Crystal record: SrCa3Cu4 (P3m1)

The starting structure is a guess, made by putting other elements into another crystal's structure, and relaxing or resizing it with learned potentials.

We optimised the atoms and lattice with plane-wave r2SCAN in our DFT code, keeping the symmetry. We then ran the hybrid HSE06 (our DFT code) on the result. For comparison we relaxed it with PBEsol (our DFT code).

Computing times, on virtual CPUs of a shared AMD EPYC server
Method | k-points | One run
r2SCAN (our DFT code) | 11×11×3 | 1.7 min on 1 CPU
r2SCAN (VASP) | 11×11×3 | not given
PBEsol (our DFT code) | 11×11×3 | 56 s on 1 CPU
r2SCAN+SOC (our DFT code) | 11×11×3 | 2.9 min on 2 CPUs
HSE06 (our DFT code) | 9×9×3 | 83 s on 8 CPUs
HSEsol (our DFT code) | 9×9×3 | 78 s on 8 CPUs
One run is the wall time to compute the 8-atom cell from scratch, at fixed geometry with those k-points, plus any analysis of its bands, orbitals and charges, which differs between methods.

HSE06 tends to make a metal's bands too wide and its moments too large, so a GGA is often nearer to measurement. The density of states is a broadened average over interpolated bands, and can be 20% or more from the value at the Fermi level itself. The k-mesh alone can make changes of about 3% in the density of states, so its trend here is hardly resolved.

The crystal is trigonal (P3m1). Its primitive cell in JSON:
{"lattice_angstrom": [[3.627, 2.094, 0.0], [-3.627, 2.094, 0.0], [0.0, 0.0, 14.5263]], "species": ["Ca", "Ca", "Ca", "Cu", "Cu", "Cu", "Cu", "Sr"], "fractional": [[0.0, 0.0, 0.2641], [0.3333, 0.6667, 0.4952], [0.3333, 0.6667, 0.7481], [0.0, 0.0, 0.6214], [0.3333, 0.6667, 0.1399], [0.6667, 0.3333, 0.1395], [0.6667, 0.3333, 0.6216], [0.0, 0.0, 0.997]]}

Formation energy (eV/atom): r2SCAN gives −0.095, PBEsol gives −0.080
Volume per atom (Å³): r2SCAN gives 27.58, PBEsol gives 26.65
Bulk modulus (GPa): PBEsol gives 30
Density of states at E_F (states/eV per atom): r2SCAN gives 0.52, HSE06 gives 0.44, PBEsol gives 0.54
Shear modulus (GPa): PBEsol gives 13
Debye temperature from elasticity (K): PBEsol gives 214

It has no band gap in r2SCAN. It has none in HSE06 or HSEsol either.

At 0 K, PBEsol finds no imaginary vibration at the zone centre.